Relaxed structures: P63/mmc InSe(0001) on P-3m1 Pd3P2S8(0001)

3 cells of InSe(0001) on 1 of Pd3P2S8(0001), with [01-10] along [11-20]; the film is strained by −1.6% and −1.6% in the plane and +1.1% along its normal. The learned potential PET-MAD placed the film on the substrate, for up to three pairs of terminations. DFT then relaxed up to 6 Å on each side of the interface, with the rest of the substrate held and the rest of the film rigid, and the same atoms of each slab alone.

The interface (18 In, 6 P, 9 Pd, 24 S and 18 Se atoms), relaxed in r2SCAN+rVV10:
75
Lattice="6.8632 0 0 -3.4316 5.9437 0 0 0 64" pbc="T T F"
S 3.428 1.979 7.737
P 3.432 1.985 9.635
S 1.843 1.07 10.703
S 5.018 1.069 10.705
S 3.434 3.817 10.702
Pd 3.429 0 12.058
Pd -1.714 2.975 12.061
Pd 1.711 2.977 12.056
S 0.001 2.13 13.41
S -1.588 4.881 13.414
S 1.585 4.881 13.409
P 0 3.963 14.472
S 3.432 1.981 14.996
S 0 3.963 16.378
P 3.432 1.981 16.902
S 1.845 1.066 17.956
S 5.018 1.066 17.956
S 3.432 3.813 17.956
Pd 3.432 0 19.317
Pd -1.716 2.972 19.317
Pd 1.716 2.972 19.317
S 0 2.131 20.679
S -1.586 4.878 20.679
S 1.586 4.878 20.679
P 0 3.963 21.733
S 3.432 1.981 22.257
S 0 3.963 23.639
P 3.432 1.981 24.163
S 1.843 1.062 25.216
S 5.02 1.061 25.217
S 3.433 3.816 25.218
Pd -1.712 2.971 26.573
Pd 1.713 2.971 26.573
Pd -0.001 5.937 26.574
S 0.001 2.128 27.932
S -1.584 4.873 27.936
S 1.584 4.874 27.935
P 0.001 3.956 29.01
S 0.002 3.951 30.902
Se 1.18 1.931 33.791
Se 4.598 3.92 33.795
Se 1.181 5.909 33.794
In 3.463 1.938 35.098
In 0.033 3.919 35.083
In -3.399 5.902 35.099
In 3.463 1.938 37.877
In 0.032 3.919 37.87
In -3.4 5.9 37.877
Se 1.176 1.938 39.174
Se -2.256 3.919 39.174
Se 1.176 5.9 39.174
Se 3.464 1.939 42.327
Se 0.033 3.921 42.327
Se -3.399 5.902 42.327
In 1.176 1.939 43.631
In -2.255 3.92 43.631
In 1.176 5.902 43.631
In 1.174 1.942 46.421
In -2.258 3.923 46.421
In 1.174 5.904 46.421
Se 3.462 1.942 47.722
Se 0.03 3.923 47.722
Se -3.401 5.904 47.722
Se 1.174 1.944 50.879
Se -2.257 3.926 50.879
Se 1.174 5.907 50.879
In 3.462 1.944 52.179
In 0.031 3.925 52.179
In -3.401 5.906 52.179
In 3.471 1.94 54.969
In 0.039 3.922 54.969
In -3.392 5.903 54.969
Se 1.184 1.939 56.272
Se -2.248 3.92 56.272
Se 1.184 5.901 56.272

The strained slab of P63/mmc InSe(0001) alone (18 In and 18 Se atoms), relaxed in r2SCAN+rVV10:
36
Lattice="6.8632 0 0 -3.4316 5.9437 0 0 0 35.84" pbc="T T F"
Se 1.185 1.93 6.676
Se -2.246 3.912 6.676
Se 1.185 5.893 6.676
In 3.472 1.931 7.979
In 0.04 3.912 7.979
In -3.391 5.893 7.979
In 3.463 1.936 10.768
In 0.031 3.917 10.768
In -3.4 5.899 10.768
Se 1.175 1.937 12.066
Se -2.257 3.918 12.066
Se 1.175 5.899 12.066
Se 3.463 1.938 15.219
Se 0.031 3.92 15.219
Se -3.4 5.901 15.219
In 1.175 1.938 16.523
In -2.257 3.919 16.523
In 1.175 5.901 16.523
In 1.172 1.941 19.313
In -2.259 3.922 19.313
In 1.172 5.904 19.313
Se 3.46 1.941 20.614
Se 0.029 3.922 20.614
Se -3.403 5.904 20.614
Se 1.173 1.944 23.771
Se -2.259 3.925 23.771
Se 1.173 5.906 23.771
In 3.461 1.943 25.071
In 0.029 3.924 25.071
In -3.402 5.906 25.071
In 3.47 1.939 27.861
In 0.038 3.921 27.861
In -3.393 5.902 27.861
Se 1.183 1.938 29.165
Se -2.249 3.919 29.165
Se 1.183 5.901 29.165
